Relaxed point defects in Al2SnO5 (Cmcm)

Each is one defect in a periodic cell, named by the atoms that it adds and removes. Nearby atoms may have rearranged, and its site needn't be the most stable one. Unless it was free, the lattice is the bulk crystal's, which may come from another functional.

Sn in place of one O atom (Al20O49Sn11, charge -3, atomic moments summing to 0.8 μB), loosely relaxed in r2SCAN:
80
Lattice="0 -9.5711 0 0 0 10.0583 -9.092 -4.7855 0" pbc="T T T"
Al -3.544 -8.255 0.392
O -1.797 -7.806 0.421
Al -5.59 -3.438 0.461
O -7.36 -12.537 0.625
Al -7.243 -8.272 0.645
Al -0.036 -8.298 0.561
Al -1.827 -3.525 0.633
O -5.367 -7.83 0.745
O -3.7 -3.023 0.699
O -9.086 -8.03 0.842
O -9.089 -5.302 0.909
O -3.504 -9.965 1.017
O -5.556 -5.169 1.036
O -1.984 -5.221 1.316
O -7.077 -9.943 1.359
Sn -9.09 -6.612 2.348
Sn -3.837 -11.337 2.37
O -0.173 -8.049 2.43
O -7.188 -7.307 2.425
Sn -5.208 -6.562 2.376
O -1.889 -2.558 2.414
O -5.704 -12.067 2.641
O -3.331 -7.284 2.667
Sn -7.68 -11.126 2.855
Sn -1.418 -6.338 2.874
O -3.507 -9.944 3.743
O -5.489 -5.174 3.757
O -9.084 -8.118 3.938
O -0.023 -0.692 3.976
Al -7.234 -8.138 4.117
O -5.414 -7.786 4.083
Al -1.831 -3.342 4.13
O -3.639 -2.963 4.098
O -7.464 -12.564 4.349
Al -0.037 -8.521 4.258
Al -3.453 -8.222 4.342
Al -5.625 -3.445 4.314
O -6.973 -9.869 4.422
O -2.126 -5.062 4.399
O -1.636 -7.667 4.502
Al -3.434 -10.894 5.287
Al -5.641 -6.11 5.314
O -7.337 -6.847 5.484
O -1.733 -2.058 5.528
O -5.13 -11.531 5.567
O -3.95 -6.753 5.591
Al -9.07 -6.025 5.742
O -3.221 -9.249 5.942
O -5.897 -4.456 5.919
Al -6.477 -10.497 6.043
Al -2.564 -5.745 6.027
O -9.083 -13.838 6.051
Sn -9.087 -9.728 6.43
O -5.725 -9.09 6.768
O -3.363 -4.342 6.759
Sn -5.156 -3.305 7.336
O -6.931 -11.733 7.356
Sn -3.944 -8.053 7.353
O -2.148 -6.939 7.43
Sn -9.073 -12.343 7.473
O -9.03 -6.608 7.501
Sn -7.251 -7.946 7.62
Sn -1.851 -3.166 7.618
O -5.538 -6.77 7.703
O -3.6 -2.043 7.753
O -9.041 -13.796 8.845
O -3.658 -9.187 8.893
O -5.55 -4.352 8.921
O -1.915 -4.452 9.145
O -7.188 -9.219 9.16
Al -9.072 -5.959 9.275
O -9.079 -11.246 9.429
O -1.723 -1.908 9.427
Al -3.67 -10.905 9.481
O -7.329 -6.691 9.483
O -3.7 -6.582 9.549
Al -5.466 -6.074 9.466
O -5.463 -11.364 9.623
Al -1.909 -6.148 9.712
Al -7.22 -10.891 9.813

Sn in place of one O atom (Al20O49Sn11, charge -5, atomic moments summing to 0.8 μB), loosely relaxed in r2SCAN:
80
Lattice="0 -9.5711 0 0 0 10.0583 -9.092 -4.7855 0" pbc="T T T"
Al -3.533 -8.249 0.417
Al -5.549 -3.473 0.391
O -7.282 -12.6 0.546
O -1.785 -7.831 0.492
Al -9.08 -13.031 0.559
Al -7.255 -8.287 0.656
Al -1.849 -3.512 0.66
O -5.384 -7.863 0.76
O -3.736 -3.095 0.781
O 0.001 -3.28 0.867
O -0.012 -0.488 0.909
O -3.512 -9.969 1.02
O -5.61 -5.182 1.008
O -7.076 -9.963 1.405
O -1.977 -5.203 1.37
Sn -5.21 -6.55 2.341
Sn -0.013 -1.819 2.324
Sn -3.893 -11.34 2.352
O -0.028 -7.991 2.431
O -7.195 -7.285 2.405
O -1.914 -2.524 2.399
O -3.352 -7.285 2.649
O -5.754 -12.019 2.692
Sn -7.692 -11.06 2.945
Sn -1.404 -6.317 2.902
O -3.577 -9.928 3.716
O -5.503 -5.134 3.698
O -0.009 -3.354 3.859
O -0.087 -0.672 3.936
Al -7.265 -8.106 4.102
O -5.439 -7.719 4.071
Al -1.856 -3.358 4.084
O -3.671 -2.949 4.059
Al -0.007 -8.515 4.261
Al -3.461 -8.211 4.315
O -2.271 -5.061 4.297
Al -5.624 -3.421 4.313
O -7.459 -12.515 4.427
O -6.84 -9.812 4.362
O -1.64 -7.714 4.438
Al -3.435 -10.902 5.24
Al -5.654 -6.109 5.224
O -7.387 -6.751 5.359
O -1.755 -2.077 5.421
O -5.119 -11.531 5.568
O -3.956 -6.755 5.557
Al -0.04 -1.226 5.738
O -3.189 -9.263 5.902
O -5.845 -4.474 5.895
O -9.068 -13.836 6.021
Al -6.511 -10.515 6.039
Al -2.559 -5.742 5.999
Sn -0.007 -5.055 6.346
O -3.32 -4.309 6.703
O -5.681 -9.148 6.763
Sn -3.94 -8.099 7.315
Sn -5.086 -3.311 7.303
O -6.838 -11.77 7.385
O -2.248 -6.925 7.444
Sn -9.061 -12.362 7.488
O -0.262 -1.66 7.496
Sn -1.758 -3.219 7.64
Sn -7.243 -8.023 7.652
O -5.455 -6.842 7.793
O -3.523 -2.059 7.774
O -9.037 -13.773 8.869
O -3.61 -9.172 8.903
O -5.447 -4.387 8.884
O -7.127 -9.27 9.211
O -1.965 -4.465 9.191
Al -0.028 -1.153 9.266
Al -3.624 -10.889 9.467
O -7.366 -6.68 9.509
Al -5.449 -6.101 9.465
O -5.398 -11.362 9.645
O -1.758 -1.931 9.564
O -9.074 -11.245 9.661
O -3.683 -6.558 9.712
Al -1.891 -6.148 9.804
Al -7.186 -10.92 9.866

Sn in place of one Al atom (Al19O50Sn11, charge +1), loosely relaxed in r2SCAN:
80
Lattice="0 -9.5711 0 0 0 10.0583 -9.092 -4.7855 0" pbc="T T T"
Al -7.272 -8.279 0.528
Al -3.714 -8.278 0.528
Al -5.378 -3.492 0.529
Al -1.82 -3.493 0.527
Sn 0 -8.261 0.586
O 0 -3.031 0.647
O -7.164 -12.501 0.666
O -5.478 -7.752 0.663
O -1.929 -7.716 0.666
O -3.614 -2.966 0.664
O -7.26 -9.997 1.089
O -3.626 -9.987 1.101
O -9.091 -5.371 1.082
O -5.466 -5.201 1.102
O -1.833 -5.212 1.088
O -5.43 -12.231 2.529
Sn -7.215 -11.308 2.548
Sn -3.621 -11.348 2.524
O -7.265 -7.484 2.522
O -3.662 -7.444 2.53
O 0.001 -7.373 2.533
Sn -5.473 -6.562 2.525
Sn -1.876 -6.523 2.547
O -1.827 -2.698 2.523
Sn -9.091 -6.674 2.556
O -7.268 -9.962 3.95
O -3.639 -9.98 3.931
O -5.453 -5.193 3.931
O -1.824 -5.177 3.95
O 0 -0.421 3.878
O -7.278 -12.529 4.352
O -5.455 -7.742 4.392
O -1.816 -7.742 4.351
O -3.637 -2.957 4.391
O 0 -2.983 4.389
Al -7.257 -8.256 4.527
Al -3.642 -8.264 4.502
Al -0.001 -8.272 4.476
Al -5.451 -3.477 4.503
Al -1.835 -3.471 4.527
Al 0 -1.298 5.539
Al -7.269 -10.862 5.572
Al -3.64 -10.867 5.566
Al -5.453 -6.08 5.566
Al -1.824 -6.076 5.573
O -5.465 -11.382 5.692
O -7.283 -6.596 5.683
O -3.627 -6.596 5.691
O 0 -6.597 5.69
O -1.809 -1.81 5.683
O -7.273 -9.155 6.145
O -0.001 -9.155 6.096
O -3.625 -9.149 6.131
O -5.467 -4.363 6.132
O -1.82 -4.369 6.146
Sn -7.264 -7.778 7.537
Sn -3.648 -7.78 7.538
Sn -0.002 -7.78 7.492
O -5.46 -6.891 7.526
Sn -5.443 -2.994 7.539
Sn -1.828 -2.991 7.537
O -3.632 -2.105 7.526
O -7.275 -11.699 7.567
O -1.819 -6.913 7.568
O 0 -2.143 7.563
O 0.001 -9.235 8.861
O -7.248 -9.145 8.948
O -1.844 -4.359 8.948
O -3.648 -9.146 8.955
O -5.444 -4.36 8.956
O -5.422 -11.377 9.382
O -7.272 -6.609 9.394
O -3.67 -6.591 9.382
O 0 -6.569 9.371
O -1.819 -1.822 9.394
Al -3.623 -10.864 9.517
Al -7.214 -10.844 9.491
Al -5.47 -6.078 9.518
Al -1.878 -6.058 9.49
Al 0.001 -1.409 9.462
